Relaxed point defects in SbSeS5 (P1)

Each is one defect in a periodic cell, named by the atoms that it adds and removes. Nearby atoms may have rearranged, and its site needn't be the most stable one. Unless it was free, the lattice is the bulk crystal's, which may come from another functional.

One S vacancy (S49Sb10Se10), relaxed in r2SCAN+D4:
69
Lattice="7.9918 2.2667 9.8249 -19.53 4.6124 -10.0067 15.0298 -7.4455 27.3625" pbc="T T T"
Sb -17.073 4.967 -6.779
Se -13.602 3.138 -4.465
S -15.735 3.215 -3.81
S -11.707 5.376 -1.711
S -6.301 1.915 -0.601
S -8.21 2.551 -0.219
Sb -11.324 6.266 0.574
S -8.219 3.098 1.777
Sb -3.719 0.405 2.747
S -7.96 1.305 2.791
S -1.461 1.171 3.396
S -8.814 5.081 4.332
S -5.455 3.426 4.422
Se -4.212 2.025 5.615
Se 2.225 2.023 6.172
S -5.532 0.804 6.889
S 0.859 0.947 7.52
S -2.445 2.091 8.401
S -5.115 4.01 8.734
S 4.077 1.94 9.04
Sb -4.772 1.572 9.125
S -7.843 0.889 9.545
S 4.596 -2.349 9.668
Sb 1.694 1.751 9.708
S -1.559 1.237 10.061
S 4.836 1.061 10.746
S -1.455 -1.866 10.904
S 4.939 -1.947 11.671
Sb -2.197 2.745 11.964
S -5.085 -1.817 13.299
S 1.173 -1.174 13.331
S -2.157 0.604 13.255
S 7.529 -1.297 14.05
S 4.276 0.617 13.99
Se 2.424 -2.614 14.449
Se 1.027 0.753 14.392
Se 7.516 0.7 14.983
S -1.123 0.861 14.987
Se 8.824 -2.72 15.151
S 5.397 0.952 15.654
S 7.552 -3.891 16.515
S 4.301 -2.924 17.419
S 1.975 -0.717 17.671
Sb 1.903 -3.161 17.981
S 10.767 -2.785 17.966
S 0.04 -0.15 18.033
S 8.345 -0.675 18.248
Sb 8.414 -3.108 18.705
S 6.445 -0.069 18.718
S 5.109 -3.733 19.131
S -0.018 0.136 20.077
S 0.289 -1.746 20.882
Sb 4.599 -2.22 21.077
Sb 11.084 -2.328 21.562
S 6.866 -1.435 21.635
S 4.708 -4.367 22.342
S 13.316 -1.568 22.281
S 11.139 -4.494 22.812
Se 7.955 -4.303 23.332
S 5.846 -4.099 24.01
Se 14.231 -4.367 24.117
Se 4.38 -0.746 24.243
S 12.071 -4.238 24.612
S 9.07 -1.527 25.559
S 15.479 -5.666 27.514
S 13.557 -4.989 27.746
S 6.179 -1.261 28.164
S 13.393 -4.483 29.745
S 16.014 -4.069 32.303
